Relaxed structures: amorphous Zn53Ge25Si13Sn9 oxide

A learned potential made each cell by melting and quenching, and DFT then relaxed it at 0 K.

A cell of the glass, with its volume free (Ge10O59Si5Sn4Zn21), relaxed in r2SCAN+rVV10:
99
Lattice="10.5758 0 0 0 10.5758 0 0 0 10.5758" pbc="T T T"
Zn 7.283 2.102 0.039
O 8.827 5.4 0.169
Ge 2.164 6.886 0.515
O 9.178 8.203 0.693
O 6.164 8.442 0.713
O 5.368 5.864 0.844
Zn 7.882 9.758 0.817
O 6.694 3.663 0.907
O 2.687 5.234 0.912
O 6.508 0.656 1.096
Ge 1.953 3.59 1.097
Si 9.846 1.796 1.344
O 3.444 2.564 1.295
O 3.303 8.023 1.303
O 0.879 2.057 1.428
Zn 4.824 4.073 1.441
O 9.54 0.198 1.55
Sn 0.199 9.091 1.713
Ge 5.928 7.107 1.924
O 0.915 7.162 1.876
Zn 8.135 4.561 1.953
O 9.01 2.714 2.399
Ge 5.843 0.086 2.6
Zn 2.625 1.081 2.551
O 7.407 6.345 2.562
O 4.149 10.388 2.631
O 1.557 4.137 2.837
Zn 3.149 8.732 3.044
O 7.011 9.409 3.127
O 1.445 10.089 3.072
O 4.471 4.317 3.418
O 5.044 7.567 3.352
O 9.827 8.767 3.457
Zn 1.219 6.21 3.615
Zn 8.458 7.473 3.65
Zn 8.018 2.044 3.906
Ge 2.885 3.76 3.963
O 6.194 1.097 4.071
O 9.807 6.014 4.096
O 3.08 2.066 4.266
O 7.819 4.032 4.313
O 2.719 7.367 4.35
Zn 5.89 4.305 4.72
Sn 0.053 10.052 4.742
O 8.767 0.497 4.876
Si 9.047 4.892 5
Ge 4.402 7.282 5.078
Sn 7.07 9.85 5.142
O 2.238 4.781 5.239
Zn 4.603 1.47 5.372
O 10.231 3.893 5.45
O 0.768 1.078 5.57
O 5.454 5.949 5.595
O 8.014 8.154 5.572
O 5.231 8.917 5.597
O 5.815 2.831 6.103
Zn 9.854 2.063 6.235
O 3.529 0.197 6.308
O 8.415 5.675 6.306
O 0.129 8.868 6.323
Ge 1.1 4.539 6.602
Sn 9.497 7.389 6.736
O 3.639 7.547 6.789
O 6.727 0.26 6.85
O 0.543 6.206 6.946
Zn 1.981 1.189 7.087
Zn 6.551 5.799 7.141
Ge 3.935 9.273 7.108
Ge 6.863 2.652 7.511
O 0.751 3.036 7.453
O 8.537 2.201 7.562
O 2.513 4.905 7.807
Zn 2.084 7.039 7.984
O 3.269 2.257 8.149
O 2.413 9.253 8.19
O 6.784 4.191 8.277
Si 6.438 10.553 8.403
O 5.147 9.525 8.49
O 8.915 7.387 8.663
O 0.974 0.726 8.808
Si 2.835 3.674 8.806
O 6.202 6.561 8.848
O 6.127 1.548 8.929
Zn 10.514 2.357 9.078
O 7.581 9.92 9.331
Zn 7.092 8.056 9.428
Si 1.903 10.172 9.468
Zn 4.549 5.875 9.596
O 3.224 7.203 9.586
O 4.203 3.969 9.666
O 0.782 6.604 9.849
Zn 4.146 1.783 9.934
O 1.567 3.458 9.903
Zn 7.023 5.018 10.018
O 3.297 0.077 10.233
Ge 9.669 6.839 10.212
O 9.226 2.196 10.457
Zn 4.275 8.9 10.46
O 1.111 9.259 10.54

A cell of the glass, with its volume free (Ge10O60Si6Sn3Zn22), relaxed in r2SCAN+rVV10:
101
Lattice="10.7236 0 0 0 10.7236 0 0 0 10.7236" pbc="T T T"
O 7.781 6.422 0.16
O 4.28 8.734 0.398
O 8.261 1.12 0.853
O 5.493 0.94 0.951
Zn 1.978 2.243 1.008
O 9.346 3.962 0.989
Zn 1.995 5.548 1.018
Zn 7.084 10.237 1.047
O 3.897 6.015 1.269
O 0.806 8.482 1.482
O 2.31 0.279 1.583
Sn 7.722 2.902 1.792
Ge 4.326 7.618 1.813
O 3.951 2.832 2.18
Zn 4.947 4.662 2.233
Sn 7.644 6.704 2.182
O 8.182 8.868 2.157
O 6.847 4.79 2.26
Si 4.977 1.543 2.401
O 5.907 7.584 2.501
O 0.933 2.759 2.696
O 1.292 5.369 2.828
O 9.436 6.142 2.865
Zn 0.505 7.247 2.878
O 3.267 8.436 2.956
Ge 2.907 10.165 2.998
O 9.475 0.312 3.127
O 6.364 2.114 3.079
Sn 10.33 4.286 3.197
Zn 0.449 1.006 3.299
O 4.39 0.364 3.363
O 8.732 3.125 3.513
Si 8.899 9.602 3.457
Zn 2.639 3.686 3.683
O 4.117 5.02 3.975
O 10.102 8.606 4.001
O 1.688 10.475 4.202
O 7.839 9.586 4.675
Zn 7.289 3.131 4.818
O 6.616 5.742 4.912
O 0.925 6.934 5.101
O 2.028 2.404 5.157
Si 5.147 5.05 5.235
O 10.461 4.033 5.32
O 5.485 3.467 5.557
Ge 10.165 7.799 5.572
O 8.843 6.658 5.661
Zn 2.188 0.564 5.879
O 5.987 8.19 5.93
O 2.296 4.866 6.076
Ge 1.173 3.502 6.214
O 5.833 0.119 6.302
Ge 7.16 6.876 6.301
Ge 7.157 9.682 6.276
Si 1.521 6.23 6.471
O 8.105 3.178 6.605
O 4.669 5.812 6.577
O 3.37 9.566 6.679
Zn 4.219 7.723 6.813
O 8.31 0.383 6.869
O 10.597 8.712 6.949
Zn 9.093 4.861 6.983
O 3.58 1.46 7.289
Zn 4.913 2.903 7.258
O 0.176 5.797 7.303
O 1.027 0.295 7.426
O 2.379 7.229 7.369
O 7.877 8.494 7.42
Ge 4.498 10.707 7.398
Zn 9.951 10.395 7.614
Ge 7.819 1.872 7.718
O 7.305 5.791 7.69
Zn 1.7 9.051 7.789
O 1.207 3.185 7.976
O 6.2 1.751 8.369
Zn 5.488 5.622 8.435
Zn 1.835 1.368 8.728
O 5.056 7.498 8.786
O 4.654 3.962 8.909
O 9.02 2.159 8.988
Zn 0.11 6.219 9.133
O 4.663 10.117 9.076
O 9.409 4.801 9.156
Zn 2.867 3.816 9.319
Zn 8.384 8.416 9.369
O 9.258 10.225 9.455
Zn 0.006 3.423 9.679
Si 5.257 8.729 9.775
O 1.638 9.352 9.757
O 10.107 7.82 9.93
O 3.2 1.724 10.079
Zn 5.289 2.23 10.07
Ge 9.454 0.979 10.281
O 1.576 6.751 10.315
O 6.756 9.014 10.298
O 0.364 1.574 10.466
Ge 8.254 4.781 10.489
O 6.973 3.521 10.631
Si 0.831 8.203 10.633
Zn 3.038 10.462 10.588
O 1.618 3.974 10.695

A cell of the glass, with its volume free (Ge10O59Si5Sn4Zn21), relaxed in r2SCAN+rVV10:
99
Lattice="10.5755 0 0 0 10.5755 0 0 0 10.5755" pbc="T T T"
O 2.484 1.742 0.042
Zn 6.743 0.384 0.117
O 10.331 3.127 0.187
Si 8.05 6.085 0.18
Ge 5.641 8.002 0.201
O 3.926 7.516 0.349
O 4.823 0.676 0.49
O 7.582 2.095 0.47
O 7.834 4.572 0.714
Zn 9.242 8.939 0.686
Zn 10.517 1.367 0.927
O 0.726 9.055 0.933
O 6.618 9.218 1.088
O 5.154 3.699 1.218
O 8.747 7.106 1.248
O 2.495 4.458 1.451
O 9.166 0.034 1.721
Sn 6.941 3.298 2.014
Zn 4.232 0.45 2.334
Ge 3.828 3.728 2.304
Zn 3.515 7.514 2.27
Si 1.326 9.69 2.29
O 1.106 0.738 2.447
Zn 1.032 5.113 2.415
O 5.451 7.347 2.517
O 2.924 9.42 2.482
O 9.77 4.742 2.614
O 3.316 2.125 2.941
O 8.727 2.385 2.973
O 1.897 6.737 2.978
Zn 8.663 6.309 3.081
Zn 6.459 8.983 3.112
O 6.006 2.059 3.275
O 7.152 4.946 3.263
Ge 8.959 0.592 3.354
O 0.772 3.079 3.402
O 0.377 9.05 3.495
Si 9.789 3.479 3.616
O 4.199 4.708 3.751
Ge 1.844 1.746 3.948
O 5.062 10.25 4.01
O 7.528 10.427 4.003
Sn 5.76 6.105 4.111
Ge 0.928 7.53 4.224
O 10.163 6.463 4.445
O 7.556 7.539 4.402
O 10.046 0.921 4.707
Ge 6.072 1.045 4.72
O 2.262 0.238 4.876
Zn 3.708 9.128 4.97
O 4.628 7.399 5.143
O 9.351 3.667 5.167
Zn 4.172 3.691 5.422
O 2.258 2.699 5.472
O 2.008 8.095 5.477
Zn 0.433 10.072 5.714
O 4.738 1.854 5.77
O 5.856 5.152 5.929
Ge 8.388 7.93 5.938
Zn 9.911 5.271 5.993
O 7.126 1.512 6.068
Zn 8.95 1.97 6.18
O 10.064 8.419 6.156
Sn 3.04 1.214 6.711
Zn 4.345 6.306 6.692
O 4.063 9.937 6.808
O 8.505 6.398 6.913
O 7.496 9.079 6.935
O 0.929 5.51 6.951
O 3.56 4.57 7.069
Zn 1.488 7.446 7.164
Zn 7.165 4.995 7.27
O 1.356 0.25 7.356
O 9.434 0.274 7.376
Zn 6.183 1.877 7.801
Ge 1.976 4.347 7.754
O 1.686 2.612 8.039
O 9.638 2.749 7.997
O 3.471 7.456 8.018
Si 8.241 9.969 8.126
Ge 0.204 1.369 8.226
Ge 4.137 9.073 8.317
O 7.073 3.559 8.445
O 4.283 1.533 8.496
Zn 9.666 7.204 8.589
O 7.236 0.471 8.8
O 0.945 7.723 8.966
O 5.617 8.869 9.183
O 8.841 8.911 9.254
O 2.043 4.967 9.395
O 8.995 5.645 9.488
O 3.091 10.016 9.451
Sn 8.615 3.363 9.747
Zn 1.153 9.511 9.65
O 0.092 0.543 9.754
Zn 2.603 6.737 9.757
Si 3.685 0.974 9.944
O 6.619 6.646 10.253
Zn 1.678 3.448 10.524

A cell of the glass, with its volume free (Ge10O60Si5Sn4Zn22), relaxed in r2SCAN+rVV10:
101
Lattice="10.7147 0 0 0 10.7147 0 0 0 10.7147" pbc="T T T"
O 5.398 0.214 0.248
O 8.327 1.743 0.344
O 4.974 3.059 0.536
Zn 0.688 8.434 0.601
O 0.486 10.413 0.558
Ge 2.174 0.183 0.702
O 10.704 3.382 0.742
O 2.763 9.268 1.144
Ge 4.605 4.619 1.242
Zn 5.806 9.451 1.44
O 7.703 10.084 1.401
Zn 8.677 8.341 1.487
Zn 4.605 1.45 1.722
O 0.412 5.665 1.707
O 2.6 1.434 1.856
O 6.007 5.288 2.018
O 4.929 7.848 2.036
Zn 8.486 1.109 2.228
Si 0.013 4.155 2.163
O 3.202 4.738 2.277
O 10.47 8.345 2.508
Si 6.06 6.795 2.588
O 7.509 7.401 2.555
O 9.321 4.067 2.942
O 4.794 10.457 2.924
Sn 3.363 9.013 3.075
O 1.163 3.515 3.192
O 10.085 0.601 3.253
Zn 1.236 1.468 3.293
Zn 0.736 6.706 3.267
O 4.659 2.947 3.404
O 7.016 1.604 3.573
O 2.477 7.32 3.608
Ge 0.027 9.712 3.579
O 1.719 10.156 3.606
Ge 2.964 3.699 3.742
O 5.644 6.693 4.199
Zn 6.246 10.586 4.203
Ge 6.169 2.953 4.335
O 7.056 4.442 4.533
O 2.532 2.161 4.731
Sn 9.009 4.715 4.813
O 0.078 5.754 4.902
Zn 3.756 6.681 4.905
O 8.444 6.686 5.087
O 4.073 8.695 5.129
O 7.136 9.108 5.12
O 3.24 4.798 5.191
O 10.355 9.126 5.226
Ge 6.863 7.399 5.296
O 9.83 3.098 5.58
O 5.367 0.432 5.853
O 8.376 0.867 6.055
O 5.759 3.037 6.117
Zn 10.096 7.228 6.15
O 2.476 10.663 6.132
Zn 1.292 5.008 6.209
Zn 8.612 9.729 6.248
Ge 4.117 10.025 6.29
Ge 2.041 1.737 6.425
O 0.297 1.057 6.594
Si 9.549 1.899 6.606
Zn 0.835 9.768 6.602
Zn 3.918 3.539 6.82
Zn 6.392 4.88 6.758
O 5.996 6.853 6.752
Zn 6.681 1.414 6.966
O 1.721 3.418 7.05
O 8.296 4.927 7.101
O 1.126 6.781 7.104
O 9.099 8.313 7.431
O 3.436 1.792 7.624
O 4.392 9.506 7.94
O 8.885 2.296 8.012
O 4.856 4.504 8.304
Zn 5.518 7.959 8.307
O 3.527 6.828 8.427
O 1.263 9.235 8.386
Ge 1.815 7.562 8.521
Si 8.506 5.201 8.701
O 6.236 1.38 8.817
Zn 4.446 0.414 9.101
O 7.882 6.624 9.087
Ge 8.517 8.337 9.13
O 8.886 10.25 9.099
Zn 2.16 2.574 9.16
O 10.052 4.829 9.165
Si 3.776 5.378 9.225
O 0.407 1.828 9.313
Zn 0.046 10.667 9.384
O 2.453 4.486 9.537
O 6.797 8.916 9.455
Zn 6.043 3.182 9.63
O 7.733 4.068 9.628
O 2.794 0.817 9.93
Sn 9.528 2.861 9.864
O 1.444 7.093 10.149
Sn 7.305 0.195 10.192
Zn 0.796 5.282 10.466
O 9.555 8.07 10.538
O 4.492 5.765 10.614

A cell of the glass, with its volume free (Ge11O59Si5Sn3Zn21), relaxed in r2SCAN+rVV10:
99
Lattice="10.6307 0 0 0 10.6307 0 0 0 10.6307" pbc="T T T"
Si 7.51 4.171 0.191
O 1.287 6.954 0.291
O 3.115 10.169 0.418
Zn 9.203 1.73 0.457
Zn 3.788 1.46 0.71
Si 4.644 4.624 0.718
O 1.963 2.201 0.81
O 6.639 8.342 1.043
Zn 8.199 7.108 1.124
O 9.805 8.217 1.39
Ge 7.024 10.11 1.389
O 8.595 0.221 1.517
O 4.475 3.192 1.494
O 7.557 3.591 1.724
O 5.005 5.737 1.836
O 10.221 2.49 1.947
Zn 0.551 6.93 2.041
Si 1.096 1.923 2.141
O 5.88 0.604 2.239
Zn 2.665 9.674 2.334
Zn 6.017 2.487 2.376
Zn 10.108 9.911 2.377
O 1.129 0.318 2.485
Zn 5.34 7.489 2.572
O 7.73 6.247 2.812
O 4.409 9.075 2.914
Zn 8.793 3.137 3.149
O 1.67 8.105 3.127
O 10.413 5.585 3.242
Zn 6.236 5.088 3.349
O 3.805 0.856 3.504
O 1.753 2.758 3.459
O 6.984 9.409 3.457
Ge 5.301 10.376 3.801
O 6.566 3.338 4.022
Ge 8.992 6.304 4.031
O 9.404 7.987 4.212
O 9.558 10.61 4.226
Zn 1.027 4.549 4.36
O 2.691 5.72 4.378
O 5.364 6.406 4.431
Ge 2.932 1.956 4.547
Ge 8.383 9.367 4.565
O 9.675 3.388 4.734
Ge 1.86 7.519 4.766
O 6.438 0.988 5.001
O 4.099 3.139 5.143
Si 4.029 6.162 5.273
O 8.141 5.658 5.403
Ge 5.812 2.634 5.513
O 4.879 9.73 5.469
Zn 0.316 0.119 5.613
O 0.594 6.671 5.714
O 3.416 7.62 5.717
O 2.138 1.003 5.756
O 1.499 9.051 5.763
O 7.711 9.107 6.137
O 1.103 3.898 6.216
Zn 3.136 9.92 6.195
Ge 10.13 3.208 6.387
O 6.636 3.704 6.653
O 4.26 5.451 6.741
Si 7.646 4.971 6.786
Sn 6.263 10.351 6.776
O 10.122 1.555 6.909
O 5.043 1.512 6.984
O 10.126 9.53 7.045
Zn 2.565 4.55 7.278
O 9.061 4.282 7.424
Sn 0.658 7.848 7.357
O 7.063 6.137 7.752
Zn 5.096 6.914 7.83
O 7.513 0.834 7.878
Zn 8.05 7.962 7.949
O 6.064 8.69 7.984
Ge 3.798 1.605 8.234
O 2.507 2.749 8.229
O 1.982 6.272 8.203
O 3.383 10.459 8.186
Sn 9.383 0.2 8.329
O 9.819 7.046 8.46
O 1.293 8.942 9.022
Zn 9.672 5.228 9.094
Zn 6.608 1.629 9.431
O 8.713 9.261 9.401
O 4.065 7.941 9.479
Ge 2.938 9.288 9.552
O 10.427 1.153 9.712
O 4.711 1.915 9.67
Zn 1.157 2.529 9.673
O 0.668 4.416 9.745
Ge 1.882 5.713 9.887
Zn 5.795 8.854 9.901
O 8.023 2.881 9.952
Zn 10.297 8.316 10.136
O 5.982 4.518 10.389
O 3.4 4.972 10.367
O 6.382 10.604 10.438
O 8.449 5.484 10.616

A cell of the glass, with its volume free (Ge10O60Si5Sn4Zn22), relaxed in r2SCAN+rVV10:
101
Lattice="10.7348 0 0 0 10.7348 0 0 0 10.7348" pbc="T T T"
O 9.225 8.165 0.108
O 2.393 2.95 0.249
Zn 6.479 4.528 0.299
Si 1.177 6.431 0.528
O 7.272 2.702 0.747
O 0.537 10.716 0.803
O 8.278 10.712 0.752
Ge 7.886 8.99 1.009
O 10.206 2.521 1.105
O 9.074 5.483 1.237
Ge 6.312 1.313 1.319
O 0.883 7.789 1.396
O 3.286 9.454 1.534
O 1.203 5.3 1.731
Zn 9.698 0.698 1.803
Zn 3.372 2.773 1.798
Ge 1.799 10.292 1.914
O 6.515 5.578 1.997
Sn 10.346 4.154 2.128
O 5.046 2.052 2.383
O 7.806 8.213 2.536
O 6.614 0.097 2.589
O 2.157 1.185 2.656
O 3.774 4.508 2.716
Si 0.768 7.896 3.027
Sn 8.326 6.376 3.077
Ge 5.288 5.195 3.16
Zn 3.866 8.402 3.296
O 0.897 9.529 3.285
O 0.971 3.506 3.585
Zn 2.257 5.323 3.562
O 10.219 7.158 3.632
O 10.056 1.2 3.653
O 9.232 4.644 3.722
O 2.19 7.361 3.68
Ge 0.981 1.771 3.858
O 4.902 6.759 3.966
Sn 5.482 0.795 4.099
O 3.988 10.151 4.08
O 6.348 4.475 4.353
O 7.158 1.972 4.787
O 7.423 6.837 4.954
Zn 9.007 1.926 5.175
Zn 10.638 4.724 5.226
O 4.654 2.234 5.33
O 1.547 1.25 5.397
O 1.735 5.39 5.448
Zn 2.678 10.457 5.383
Ge 6.096 3.22 5.558
O 6.112 10.269 5.621
Ge 5.704 6.62 5.679
Zn 2.039 7.195 6.065
Zn 10.59 9.784 6.146
O 4.573 7.94 6.207
O 9.058 8.594 6.193
O 10.202 3.041 6.265
O 4.84 5.144 6.323
O 1.622 9.02 6.354
O 9.47 5.609 6.506
Zn 7.734 9.953 6.527
O 9.129 0.529 6.624
Ge 8.484 6.999 6.655
Ge 5.052 9.513 6.834
Zn 2.909 4.73 6.9
Zn 1.079 2.213 7.113
O 6.911 3.565 7.118
O 3.674 10.526 7.15
O 6.8 6.714 7.276
Zn 8.972 3.97 7.45
O 0.511 0.266 7.672
O 2.576 3.123 7.787
O 2.541 6.474 7.859
O 6.351 9.369 8.034
Zn 5.681 5.039 8.157
Si 9.595 0.671 8.263
Sn 2.049 9.848 8.367
O 9.089 7.247 8.556
O 7.963 1.27 8.764
Zn 6.547 2.462 8.815
O 9.167 9.9 8.862
O 10.316 1.81 9.21
O 4.823 6.428 9.212
Si 3.32 6.993 9.175
Zn 6.378 7.589 9.24
O 0.695 8.588 9.18
O 3.508 8.643 9.173
O 8.905 4.251 9.325
Zn 3.454 2.828 9.436
Si 9.849 8.499 9.353
O 5.307 3.644 9.542
Zn 7.008 10.486 9.584
O 2.658 0.474 9.693
Ge 9.029 5.867 10.108
O 0.084 6.047 10.138
O 7.269 6.07 10.113
Zn 8.916 2.597 10.357
O 5.525 0.745 10.547
Zn 1.115 1.606 10.482
O 2.62 6.531 10.571
Zn 4.086 10.123 10.602
O 6.471 8.889 10.7
